Relaxed structures from a DFT study of La in place of Zn at the 180° domain wall on (21-30) in wurtzite ZnO

They can include metastable forms and reference structures, such as a clean host or a free molecule. Learned potentials proposed many of the starting structures, and made any amorphous part.

The defect with the wall at one place (LaO108Zn107, charge +1), relaxed in r2SCAN+rVV10:
216
Lattice="10.3901 0 0 0 8.5351 0 -0.0003 3.0373 28.6637" pbc="T T T"
O 2.874 0.248 0.386
O 8.069 0.248 0.391
Zn 4.9 0.251 0.395
Zn 10.096 0.253 0.391
O 0.281 2.058 0.741
O 5.472 2.059 0.749
Zn 2.307 2.054 0.751
Zn 7.497 2.052 0.754
O 2.88 5.742 1.458
Zn 4.903 5.738 1.47
O 8.073 5.741 1.462
Zn 10.098 5.741 1.459
O 0.306 7.56 1.779
Zn 2.277 7.56 1.774
O 5.498 7.561 1.788
Zn 7.469 7.559 1.776
O 2.904 2.689 2.494
Zn 4.872 2.685 2.488
O 8.097 2.689 2.497
Zn 10.066 2.686 2.475
O 0.31 4.505 2.831
Zn 2.28 4.513 2.834
Zn 7.47 4.513 2.836
O 5.502 4.507 2.853
O 2.905 8.175 3.543
Zn 4.872 8.176 3.543
O 8.099 8.176 3.544
Zn 10.066 8.175 3.531
O 0.31 1.46 3.879
Zn 2.278 1.463 3.888
O 5.503 1.465 3.901
Zn 7.471 1.463 3.891
O 2.91 5.126 4.599
Zn 4.876 5.124 4.603
O 8.1 5.126 4.604
Zn 10.067 5.128 4.57
O 0.311 6.948 4.933
Zn 2.282 6.952 4.934
Zn 7.475 6.954 4.935
O 5.505 6.952 4.951
Zn 4.88 2.074 5.649
Zn 10.073 2.07 5.621
O 2.912 2.074 5.652
O 8.103 2.077 5.656
O 0.318 3.894 5.958
Zn 2.287 3.9 5.985
O 5.504 3.901 6.014
Zn 7.471 3.901 5.988
O 2.909 7.561 6.706
Zn 4.878 7.563 6.697
O 8.104 7.565 6.707
Zn 10.074 7.558 6.678
O 0.315 0.846 7.027
Zn 2.284 0.853 7.041
Zn 7.477 0.855 7.045
O 5.507 0.854 7.069
Zn 10.062 4.517 7.676
O 2.917 4.512 7.754
Zn 4.884 4.513 7.761
O 8.095 4.517 7.763
O 0.311 6.324 8.084
Zn 2.282 6.334 8.086
O 5.499 6.346 8.121
Zn 7.465 6.344 8.086
O 2.908 1.463 8.817
Zn 4.876 1.468 8.808
O 8.106 1.468 8.822
Zn 10.076 1.461 8.761
O 0.316 3.295 9.073
Zn 2.284 3.291 9.134
Zn 7.472 3.29 9.144
O 5.508 3.291 9.188
Zn 10.065 6.909 9.824
O 2.897 6.937 9.869
Zn 4.867 6.955 9.864
O 8.098 6.954 9.864
O 0.318 8.725 10.137
Zn 2.286 8.766 10.199
O 5.498 8.783 10.239
Zn 7.462 8.774 10.198
Zn 10.069 3.951 10.771
O 2.923 3.923 10.907
Zn 4.891 3.92 10.93
O 8.105 3.919 10.935
Zn 7.488 5.743 11.24
O 0.261 5.739 11.302
Zn 2.3 5.73 11.256
O 5.469 5.739 11.276
Zn 10.078 9.358 11.822
O 0.38 2.617 12.018
O 2.895 9.364 11.965
Zn 4.918 9.406 11.976
O 8.069 9.416 11.963
Zn 2.397 2.654 12.256
Zn 7.465 2.683 12.281
O 5.482 2.7 12.375
O 2.321 6.331 13.14
Zn 5.484 6.373 13.117
O 7.514 6.39 13.102
Zn 0.305 6.51 13.105
Zn 2.897 8.15 13.502
O 4.918 8.171 13.507
Zn 8.101 8.193 13.493
O 10.142 8.322 13.499
La 0.018 3.273 14.145
O 2.405 3.268 14.15
Zn 5.56 3.301 14.228
O 7.73 3.296 14.204
Zn 2.987 5.115 14.516
O 4.964 5.122 14.54
Zn 7.998 5.257 14.573
O 9.994 5.457 14.593
Zn 0.337 8.68 15.339
O 7.475 8.728 15.255
O 2.303 8.78 15.252
Zn 5.503 8.752 15.263
Zn 2.984 2.061 15.601
O 4.961 2.084 15.61
Zn 7.992 1.996 15.729
O 9.979 1.878 15.864
O 2.312 5.706 16.273
Zn 5.489 5.739 16.355
O 7.458 5.729 16.361
Zn 0.351 5.775 16.398
Zn 2.913 7.547 16.683
O 4.878 7.566 16.68
Zn 8.11 7.551 16.716
O 10.075 7.549 16.764
O 2.302 2.659 17.343
Zn 5.486 2.688 17.431
O 7.453 2.686 17.438
Zn 0.34 2.63 17.52
Zn 2.902 4.498 17.729
O 4.868 4.514 17.733
O 10.096 4.479 17.707
Zn 8.117 4.505 17.757
O 2.285 8.156 18.426
O 7.474 8.173 18.447
Zn 0.318 8.173 18.517
Zn 5.505 8.166 18.458
Zn 2.908 9.983 18.802
O 4.873 9.989 18.799
Zn 8.103 9.989 18.846
O 10.07 9.978 18.889
Zn 0.307 5.108 19.509
O 2.276 5.11 19.469
Zn 5.513 5.118 19.505
O 7.484 5.117 19.493
O 4.88 6.941 19.842
Zn 2.911 6.934 19.852
Zn 8.1 6.946 19.866
O 10.07 6.923 19.867
O 2.29 10.602 20.544
Zn 0.323 10.607 20.637
Zn 5.501 10.603 20.574
O 7.469 10.606 20.577
Zn 2.912 3.899 20.898
O 4.88 3.899 20.89
Zn 8.102 3.897 20.918
O 10.073 3.899 20.903
Zn 0.313 7.547 21.631
O 2.284 7.552 21.592
Zn 5.506 7.553 21.615
O 7.475 7.556 21.608
Zn 2.912 9.377 21.966
O 4.88 9.378 21.959
Zn 8.103 9.379 21.984
O 10.073 9.366 21.989
O 2.286 4.507 22.644
Zn 0.316 4.51 22.672
Zn 5.509 4.506 22.663
O 7.478 4.51 22.66
Zn 2.914 6.333 23.012
O 4.882 6.331 23.005
Zn 8.107 6.335 23.021
O 10.076 6.328 23.018
Zn 0.32 9.989 23.748
O 2.289 9.992 23.712
Zn 5.511 9.991 23.727
O 7.48 9.994 23.727
Zn 2.919 3.286 24.055
O 4.886 3.285 24.053
Zn 8.113 3.286 24.064
O 10.082 3.284 24.057
Zn 0.324 6.944 24.776
O 2.293 6.943 24.759
Zn 5.517 6.944 24.767
O 7.485 6.944 24.768
Zn 2.924 8.766 25.118
O 4.89 8.766 25.117
Zn 8.117 8.766 25.127
O 10.084 8.762 25.129
Zn 0.325 3.895 25.823
O 2.294 3.901 25.806
Zn 5.519 3.894 25.819
O 7.488 3.902 25.813
Zn 2.925 5.722 26.171
O 4.894 5.718 26.164
Zn 8.119 5.722 26.177
O 10.088 5.716 26.167
Zn 0.329 9.385 26.89
O 2.3 9.383 26.873
Zn 5.52 9.383 26.884
O 7.49 9.383 26.879
Zn 2.896 11.206 27.189
O 4.919 11.203 27.198
Zn 8.088 11.205 27.193
O 10.112 11.202 27.197
O 2.326 6.35 27.909
O 7.518 6.347 27.914
Zn 0.3 6.355 27.905
Zn 5.492 6.353 27.907
Zn 2.901 8.156 28.263
O 4.926 8.159 28.272
Zn 8.089 8.154 28.266
O 10.115 8.158 28.267

The defect with the wall at one place (LaO108Zn107, charge +1), relaxed in r2SCAN+rVV10:
216
Lattice="10.3901 0 0 0 8.5351 0 -0.0003 3.0373 28.6637" pbc="T T T"
O 2.877 0.248 0.388
O 8.071 0.248 0.391
Zn 4.903 0.252 0.395
Zn 10.098 0.253 0.392
O 0.282 2.058 0.744
Zn 2.308 2.054 0.752
O 5.474 2.059 0.75
Zn 7.5 2.053 0.754
O 2.882 5.743 1.457
Zn 4.905 5.74 1.467
O 8.074 5.742 1.459
Zn 10.099 5.742 1.457
O 0.308 7.561 1.782
Zn 2.279 7.561 1.776
O 5.5 7.562 1.79
Zn 7.471 7.56 1.776
O 2.905 2.69 2.496
Zn 4.874 2.687 2.488
O 8.098 2.69 2.497
Zn 10.068 2.687 2.477
O 0.312 4.507 2.83
Zn 2.281 4.515 2.833
Zn 7.471 4.514 2.833
O 5.503 4.509 2.851
O 2.906 8.177 3.545
Zn 4.873 8.178 3.543
O 8.1 8.178 3.545
Zn 10.068 8.176 3.532
O 0.311 1.461 3.882
Zn 2.279 1.464 3.89
O 5.504 1.466 3.902
Zn 7.472 1.464 3.891
O 2.91 5.13 4.598
Zn 4.876 5.128 4.599
O 8.1 5.129 4.601
Zn 10.068 5.131 4.568
O 0.311 6.951 4.937
Zn 2.282 6.955 4.938
Zn 7.475 6.957 4.936
O 5.505 6.955 4.953
Zn 4.88 2.076 5.649
Zn 10.073 2.07 5.624
O 2.911 2.075 5.655
O 8.103 2.079 5.658
O 0.318 3.896 5.954
Zn 2.286 3.903 5.982
O 5.504 3.904 6.01
Zn 7.47 3.904 5.982
O 2.908 7.564 6.711
Zn 4.877 7.568 6.698
O 8.104 7.568 6.707
Zn 10.075 7.562 6.682
O 0.315 0.85 7.034
Zn 2.284 0.856 7.046
Zn 7.477 0.858 7.047
O 5.507 0.858 7.07
O 2.916 4.518 7.749
Zn 10.059 4.521 7.67
Zn 4.882 4.519 7.753
O 8.093 4.522 7.756
O 0.31 6.325 8.089
Zn 2.282 6.337 8.095
O 5.497 6.349 8.123
Zn 7.464 6.349 8.088
O 2.906 1.468 8.825
Zn 4.876 1.472 8.811
O 8.105 1.471 8.826
Zn 10.078 1.463 8.771
O 0.314 3.302 9.067
Zn 2.281 3.3 9.131
Zn 7.47 3.296 9.134
O 5.505 3.299 9.181
Zn 10.062 6.911 9.824
O 2.888 6.936 9.88
Zn 4.855 6.965 9.859
O 8.095 6.954 9.865
O 0.31 8.727 10.147
Zn 2.278 8.768 10.196
O 5.496 8.788 10.239
Zn 7.461 8.776 10.196
Zn 10.064 3.954 10.764
O 2.914 3.935 10.901
Zn 4.88 3.924 10.918
O 8.102 3.924 10.921
Zn 7.44 5.743 11.245
O 0.276 5.743 11.331
Zn 2.263 5.744 11.299
O 5.479 5.748 11.287
Zn 10.059 9.344 11.854
O 0.374 2.616 12.003
O 2.907 9.357 11.983
Zn 4.874 9.402 11.989
O 8.093 9.408 11.986
Zn 2.388 2.661 12.24
Zn 7.462 2.689 12.262
O 5.48 2.703 12.353
Zn 4.896 6.382 13.021
O 7.999 6.394 13.002
Zn 10.014 6.528 12.994
O 2.864 6.344 13.065
Zn 2.304 8.167 13.401
O 5.43 8.197 13.413
Zn 7.447 8.215 13.377
O 0.262 8.307 13.408
La 0.009 3.28 14.134
O 2.4 3.267 14.139
Zn 5.558 3.299 14.208
O 7.727 3.299 14.186
O 5.009 5.119 14.547
Zn 2.975 5.085 14.566
Zn 7.943 5.256 14.568
O 10.02 5.434 14.622
Zn 0.307 8.669 15.349
O 7.483 8.729 15.269
O 2.324 8.774 15.271
Zn 5.457 8.755 15.291
Zn 2.975 2.052 15.592
O 4.953 2.088 15.598
Zn 7.989 1.993 15.712
O 9.978 1.873 15.852
O 2.314 5.699 16.289
Zn 5.489 5.735 16.356
O 7.458 5.729 16.356
Zn 0.349 5.768 16.407
Zn 2.906 7.545 16.686
O 4.871 7.559 16.686
Zn 8.109 7.553 16.707
O 10.075 7.543 16.772
O 2.302 2.656 17.339
Zn 5.488 2.688 17.421
O 7.455 2.686 17.426
Zn 0.34 2.625 17.511
Zn 2.905 4.488 17.744
O 4.87 4.511 17.736
O 10.097 4.471 17.717
Zn 8.12 4.503 17.753
O 2.286 8.151 18.434
O 7.476 8.168 18.446
Zn 0.319 8.171 18.524
Zn 5.509 8.164 18.462
Zn 2.909 9.98 18.797
O 4.875 9.988 18.791
Zn 8.102 9.988 18.835
O 10.069 9.977 18.884
Zn 0.308 5.103 19.514
O 2.277 5.107 19.478
Zn 5.517 5.115 19.507
O 7.487 5.114 19.49
O 4.882 6.938 19.843
Zn 2.914 6.931 19.857
Zn 8.102 6.943 19.865
O 10.071 6.919 19.871
O 2.292 10.6 20.542
Zn 0.324 10.604 20.633
Zn 5.502 10.6 20.568
O 7.47 10.603 20.57
Zn 2.915 3.894 20.904
O 4.883 3.895 20.892
Zn 8.103 3.894 20.915
O 10.074 3.894 20.908
Zn 0.315 7.545 21.634
O 2.285 7.55 21.597
Zn 5.509 7.551 21.616
O 7.478 7.553 21.607
Zn 2.914 9.375 21.964
O 4.881 9.376 21.955
Zn 8.105 9.377 21.978
O 10.075 9.364 21.988
O 2.288 4.505 22.648
Zn 0.318 4.507 22.675
Zn 5.511 4.504 22.663
O 7.48 4.508 22.658
Zn 2.916 6.33 23.015
O 4.885 6.329 23.005
Zn 8.109 6.332 23.02
O 10.078 6.326 23.021
Zn 0.322 9.988 23.746
O 2.292 9.99 23.711
Zn 5.513 9.989 23.724
O 7.482 9.992 23.724
Zn 2.921 3.283 24.058
O 4.888 3.283 24.054
Zn 8.115 3.284 24.063
O 10.084 3.281 24.06
Zn 0.326 6.943 24.777
O 2.295 6.942 24.762
Zn 5.52 6.942 24.768
O 7.487 6.943 24.768
Zn 2.927 8.765 25.117
O 4.893 8.765 25.116
Zn 8.119 8.765 25.124
O 10.087 8.761 25.128
Zn 0.327 3.894 25.824
O 2.297 3.9 25.808
Zn 5.521 3.893 25.819
O 7.49 3.901 25.813
Zn 2.928 5.721 26.173
O 4.896 5.717 26.165
Zn 8.121 5.721 26.176
O 10.09 5.715 26.169
Zn 0.332 9.384 26.889
O 2.302 9.383 26.872
Zn 5.523 9.383 26.882
O 7.493 9.383 26.877
Zn 2.899 11.205 27.191
O 4.922 11.202 27.199
Zn 8.091 11.204 27.193
O 10.115 11.201 27.199
O 2.329 6.349 27.911
O 7.52 6.347 27.914
Zn 0.303 6.355 27.906
Zn 5.494 6.353 27.907
Zn 2.903 8.156 28.262
O 4.928 8.16 28.271
Zn 8.091 8.154 28.264
O 10.117 8.158 28.267

The defect with the wall at one place (LaO108Zn107, charge +1), relaxed in r2SCAN+rVV10:
216
Lattice="10.3901 0 0 0 8.5351 0 -0.0003 3.0373 28.6637" pbc="T T T"
O 2.876 0.248 0.392
O 8.068 0.247 0.394
Zn 4.902 0.252 0.397
Zn 10.094 0.253 0.397
O 0.28 2.058 0.746
O 5.472 2.06 0.749
Zn 2.306 2.053 0.754
Zn 7.498 2.053 0.756
O 2.88 5.743 1.459
Zn 4.904 5.74 1.468
O 8.071 5.742 1.464
Zn 10.096 5.742 1.463
O 0.304 7.561 1.786
Zn 2.276 7.56 1.778
O 5.498 7.562 1.791
Zn 7.469 7.56 1.781
O 2.903 2.691 2.496
Zn 4.871 2.687 2.486
O 8.095 2.69 2.5
Zn 10.064 2.687 2.479
O 0.308 4.507 2.836
Zn 2.277 4.516 2.834
Zn 7.469 4.515 2.84
O 5.501 4.509 2.851
O 2.903 8.178 3.546
Zn 4.87 8.178 3.544
Zn 10.064 8.176 3.537
O 8.096 8.177 3.551
O 0.307 1.463 3.885
Zn 2.275 1.465 3.889
O 5.501 1.466 3.899
Zn 7.469 1.465 3.894
O 2.907 5.132 4.598
Zn 4.873 5.129 4.598
O 8.097 5.127 4.609
Zn 10.064 5.132 4.575
O 0.307 6.952 4.943
Zn 2.279 6.956 4.938
Zn 7.473 6.956 4.945
O 5.503 6.955 4.954
Zn 4.877 2.077 5.644
Zn 10.069 2.073 5.627
O 2.908 2.079 5.652
O 8.099 2.079 5.661
O 0.312 3.898 5.965
Zn 2.281 3.906 5.98
O 5.503 3.904 6.006
Zn 7.469 3.904 5.996
O 2.906 7.569 6.708
Zn 4.876 7.567 6.698
O 8.1 7.564 6.719
Zn 10.07 7.563 6.687
O 0.312 0.851 7.035
Zn 2.281 0.86 7.041
O 5.503 0.859 7.064
Zn 7.473 0.857 7.05
O 2.912 4.523 7.745
Zn 4.879 4.52 7.747
Zn 10.056 4.524 7.683
O 8.09 4.517 7.773
O 0.308 6.329 8.097
Zn 2.28 6.343 8.09
O 5.497 6.348 8.122
Zn 7.464 6.345 8.106
O 2.899 1.479 8.819
Zn 4.869 1.475 8.801
O 8.104 1.466 8.827
Zn 10.074 1.466 8.771
O 0.303 3.304 9.086
Zn 2.271 3.309 9.126
O 5.506 3.298 9.17
Zn 7.472 3.29 9.16
Zn 10.06 6.916 9.833
O 2.894 6.949 9.871
O 8.093 6.945 9.89
Zn 4.864 6.959 9.862
O 0.305 8.735 10.154
Zn 2.272 8.775 10.186
O 5.495 8.789 10.219
Zn 7.458 8.775 10.199
Zn 10.038 3.945 10.785
Zn 4.888 3.945 10.894
O 2.92 3.958 10.886
O 8.077 3.888 10.964
O 0.267 5.738 11.329
Zn 7.47 5.731 11.282
Zn 2.247 5.756 11.271
O 5.505 5.756 11.293
Zn 10.027 9.364 11.849
O 0.401 2.618 12.023
O 2.916 9.37 11.966
Zn 4.886 9.379 11.971
O 8.065 9.402 11.992
Zn 2.385 2.672 12.209
Zn 7.386 2.677 12.35
O 5.414 2.709 12.358
O 2.898 6.392 13.025
Zn 4.873 6.383 13.03
Zn 10.04 6.5 13.04
O 8.074 6.319 13.079
Zn 2.275 8.208 13.375
O 5.468 8.191 13.393
Zn 7.487 8.164 13.379
O 0.241 8.322 13.393
O 2.642 3.308 14.113
Zn 4.816 3.319 14.098
O 7.96 3.269 14.148
La 10.349 3.303 14.13
O 5.348 5.136 14.475
Zn 7.384 5.112 14.453
Zn 2.45 5.262 14.508
O 0.378 5.472 14.526
Zn 0.282 8.659 15.336
O 7.507 8.731 15.256
O 2.303 8.758 15.263
Zn 5.483 8.785 15.26
O 4.89 2.077 15.599
Zn 2.901 2.019 15.664
Zn 8.005 1.998 15.686
O 10.026 1.879 15.86
O 7.485 5.701 16.312
O 2.411 5.729 16.383
Zn 5.461 5.742 16.368
Zn 0.401 5.779 16.471
Zn 8.098 7.517 16.677
Zn 2.945 7.584 16.704
O 4.907 7.582 16.667
O 10.069 7.532 16.764
O 2.291 2.666 17.384
Zn 5.505 2.676 17.385
O 7.47 2.672 17.406
Zn 0.328 2.627 17.533
O 4.908 4.499 17.741
Zn 8.113 4.503 17.724
O 10.099 4.478 17.718
Zn 2.948 4.476 17.784
O 2.29 8.167 18.445
O 7.492 8.153 18.43
Zn 0.32 8.172 18.515
Zn 5.528 8.169 18.457
Zn 2.925 9.983 18.829
O 4.889 9.993 18.782
Zn 8.102 9.976 18.823
O 10.068 9.97 18.898
Zn 0.316 5.099 19.523
O 2.285 5.106 19.501
Zn 5.539 5.114 19.514
O 7.507 5.106 19.48
O 4.89 6.938 19.832
Zn 2.92 6.934 19.858
Zn 8.115 6.937 19.855
O 10.085 6.918 19.868
Zn 0.33 10.598 20.643
O 2.298 10.603 20.563
Zn 5.511 10.601 20.563
O 7.478 10.596 20.562
Zn 2.924 3.897 20.924
O 4.892 3.895 20.893
Zn 8.111 3.887 20.91
O 10.082 3.89 20.913
Zn 0.323 7.542 21.633
O 2.293 7.55 21.601
Zn 5.514 7.549 21.609
O 7.484 7.547 21.598
Zn 2.922 9.372 21.977
O 4.89 9.375 21.952
Zn 8.109 9.372 21.974
O 10.079 9.359 21.995
Zn 0.322 4.505 22.681
O 2.292 4.506 22.663
Zn 5.519 4.503 22.666
O 7.487 4.503 22.654
Zn 2.922 6.332 23.019
O 4.891 6.329 23.002
Zn 8.113 6.33 23.016
O 10.082 6.324 23.021
O 2.295 9.989 23.72
Zn 5.517 9.987 23.722
O 7.487 9.988 23.721
Zn 0.324 9.985 23.752
Zn 2.925 3.281 24.067
O 4.892 3.28 24.055
Zn 8.118 3.28 24.062
O 10.086 3.278 24.064
Zn 0.328 6.941 24.778
O 2.297 6.942 24.766
Zn 5.522 6.942 24.766
O 7.49 6.94 24.764
Zn 2.929 8.763 25.125
O 4.896 8.764 25.116
Zn 8.12 8.763 25.124
O 10.088 8.759 25.134
Zn 0.327 3.893 25.828
O 2.297 3.899 25.815
Zn 5.523 3.892 25.821
O 7.492 3.898 25.813
Zn 2.928 5.72 26.176
O 4.897 5.717 26.163
Zn 8.122 5.72 26.176
O 10.09 5.714 26.17
Zn 0.33 9.383 26.893
O 2.301 9.382 26.877
Zn 5.523 9.383 26.883
O 7.494 9.381 26.878
Zn 2.898 11.203 27.195
O 4.922 11.202 27.201
Zn 8.09 11.203 27.195
O 10.114 11.2 27.204
O 2.327 6.348 27.913
O 7.52 6.346 27.914
Zn 0.3 6.354 27.908
Zn 5.494 6.353 27.905
Zn 2.901 8.154 28.266
O 4.927 8.159 28.272
Zn 8.09 8.154 28.268
O 10.116 8.157 28.272

The defect with the wall at one place (LaO108Zn107, charge +1), relaxed in r2SCAN+rVV10:
216
Lattice="10.3901 0 0 0 8.5351 0 -0.0003 3.0373 28.6637" pbc="T T T"
O 2.879 0.244 0.392
O 8.07 0.243 0.388
Zn 4.904 0.252 0.399
Zn 10.097 0.252 0.393
O 0.28 2.057 0.746
Zn 2.306 2.049 0.755
Zn 7.501 2.048 0.754
O 5.475 2.06 0.752
O 2.879 5.739 1.463
Zn 4.903 5.739 1.473
O 8.07 5.737 1.461
Zn 10.095 5.74 1.464
O 0.302 7.559 1.785
Zn 2.273 7.557 1.776
O 5.497 7.561 1.793
Zn 7.468 7.557 1.776
O 2.898 2.687 2.499
Zn 4.867 2.685 2.488
O 8.091 2.686 2.499
Zn 10.061 2.685 2.479
O 0.302 4.505 2.84
Zn 2.272 4.511 2.836
Zn 7.465 4.511 2.838
O 5.496 4.506 2.856
O 2.895 8.175 3.546
Zn 4.862 8.176 3.544
O 8.089 8.174 3.548
Zn 10.057 8.174 3.535
O 0.298 1.461 3.888
Zn 2.266 1.462 3.891
O 5.492 1.464 3.903
Zn 7.46 1.462 3.893
O 2.895 5.127 4.602
Zn 4.862 5.125 4.601
O 8.086 5.125 4.608
Zn 10.054 5.127 4.578
O 0.295 6.949 4.941
Zn 2.267 6.953 4.935
Zn 7.461 6.953 4.939
O 5.491 6.952 4.954
Zn 4.862 2.074 5.647
Zn 10.055 2.071 5.628
O 2.893 2.075 5.656
O 8.085 2.076 5.661
O 0.296 3.896 5.974
Zn 2.265 3.901 5.985
O 5.487 3.901 6.011
Zn 7.454 3.902 5.993
O 2.888 7.566 6.707
Zn 4.858 7.565 6.697
O 8.083 7.564 6.714
Zn 10.053 7.561 6.683
O 0.293 0.849 7.04
Zn 2.262 0.856 7.044
Zn 7.453 0.855 7.049
O 5.484 0.856 7.069
Zn 10.038 4.52 7.693
O 2.889 4.516 7.753
Zn 4.856 4.515 7.75
O 8.071 4.517 7.771
O 0.287 6.33 8.095
Zn 2.259 6.34 8.088
O 5.476 6.344 8.119
Zn 7.443 6.345 8.097
O 2.877 1.472 8.821
Zn 4.847 1.472 8.807
O 8.076 1.467 8.827
Zn 10.046 1.464 8.772
O 0.277 3.298 9.101
Zn 2.247 3.3 9.134
O 5.478 3.297 9.179
Zn 7.444 3.292 9.153
Zn 10.034 6.928 9.826
O 2.869 6.948 9.866
Zn 4.839 6.956 9.856
O 8.068 6.951 9.878
O 0.278 8.747 10.167
Zn 2.249 8.775 10.196
O 5.469 8.784 10.229
Zn 7.434 8.776 10.203
Zn 10.018 3.937 10.801
O 2.868 3.942 10.901
Zn 4.832 3.939 10.9
O 8.052 3.892 10.957
O 0.239 5.742 11.308
O 5.476 5.75 11.288
Zn 7.442 5.736 11.266
Zn 2.218 5.752 11.263
Zn 10.007 9.378 11.863
O 2.871 9.366 11.976
Zn 4.835 9.371 11.974
O 8.044 9.411 11.99
O 0.348 2.644 12.1
Zn 2.329 2.671 12.255
Zn 7.3 2.669 12.289
O 5.344 2.701 12.36
O 2.864 6.389 13.011
Zn 4.83 6.385 13.013
Zn 10.03 6.484 13.022
O 8.06 6.327 13.058
Zn 2.22 8.201 13.406
O 5.495 8.186 13.402
Zn 7.463 8.178 13.407
O 0.242 8.306 13.398
O 2.685 3.299 14.131
Zn 4.739 3.303 14.133
O 7.798 3.284 14.115
La 10.109 3.324 14.17
Zn 7.291 5.155 14.403
O 5.282 5.149 14.473
Zn 2.421 5.236 14.487
O 0.366 5.447 14.505
Zn 4.89 8.766 15.149
O 2.868 8.735 15.161
Zn 10.094 8.692 15.232
O 8.054 8.79 15.166
Zn 7.315 2.001 15.53
Zn 2.423 2.008 15.631
O 5.302 2.089 15.556
O 0.374 1.889 15.756
O 7.496 5.699 16.273
O 2.416 5.727 16.368
Zn 5.464 5.742 16.362
Zn 0.413 5.804 16.447
Zn 8.054 7.505 16.692
Zn 2.946 7.556 16.741
O 4.966 7.574 16.693
O 10.077 7.535 16.77
O 2.421 2.682 17.449
Zn 5.475 2.683 17.45
O 7.506 2.66 17.358
Zn 0.415 2.655 17.567
Zn 8.127 4.484 17.683
O 10.12 4.475 17.686
Zn 2.986 4.509 17.787
O 4.945 4.518 17.758
O 7.518 8.161 18.432
Zn 0.34 8.183 18.493
O 2.313 8.169 18.455
Zn 5.556 8.165 18.467
O 4.93 9.981 18.824
Zn 8.126 9.997 18.781
Zn 2.97 9.972 18.864
O 10.095 9.986 18.874
Zn 0.332 5.109 19.501
O 2.302 5.118 19.505
Zn 5.58 5.126 19.529
O 7.546 5.107 19.452
O 4.914 6.94 19.848
Zn 8.148 6.938 19.85
Zn 2.944 6.936 19.875
O 10.115 6.929 19.858
O 7.519 10.598 20.544
Zn 0.348 10.6 20.634
O 2.317 10.604 20.583
Zn 5.555 10.606 20.593
Zn 2.947 3.9 20.918
O 4.918 3.899 20.895
Zn 8.141 3.893 20.893
O 10.11 3.897 20.897
Zn 0.347 7.544 21.628
O 7.509 7.547 21.591
O 2.317 7.556 21.612
Zn 5.54 7.553 21.619
Zn 2.947 9.376 21.992
O 4.915 9.377 21.966
Zn 8.133 9.374 21.963
O 10.102 9.361 21.988
O 7.51 4.503 22.639
Zn 0.345 4.506 22.669
O 2.315 4.508 22.661
Zn 5.541 4.505 22.67
Zn 2.943 6.332 23.025
O 4.912 6.33 23.008
Zn 8.135 6.329 23.011
O 10.103 6.325 23.015
Zn 0.342 9.986 23.748
O 2.312 9.991 23.732
Zn 5.54 9.989 23.736
O 7.509 9.988 23.712
Zn 2.944 3.284 24.067
O 4.912 3.283 24.057
Zn 8.137 3.283 24.052
O 10.105 3.282 24.055
Zn 0.344 6.941 24.775
O 2.313 6.941 24.769
Zn 5.54 6.942 24.772
O 7.508 6.939 24.759
Zn 2.945 8.762 25.131
O 4.912 8.764 25.123
Zn 8.137 8.763 25.119
O 10.104 8.759 25.13
Zn 0.34 3.892 25.823
O 2.31 3.899 25.815
Zn 5.537 3.893 25.825
O 7.507 3.897 25.804
Zn 2.941 5.719 26.18
O 4.91 5.717 26.166
Zn 8.135 5.718 26.173
O 10.103 5.714 26.167
Zn 0.34 9.382 26.893
O 2.311 9.38 26.881
Zn 5.535 9.383 26.891
O 7.505 9.379 26.872
Zn 2.907 11.202 27.195
O 4.932 11.203 27.203
Zn 8.101 11.201 27.188
O 10.124 11.201 27.199
O 2.334 6.345 27.916
O 7.528 6.342 27.911
Zn 0.307 6.354 27.907
Zn 5.502 6.354 27.91
Zn 2.907 8.151 28.269
O 4.933 8.159 28.277
Zn 8.097 8.15 28.264
O 10.123 8.157 28.272
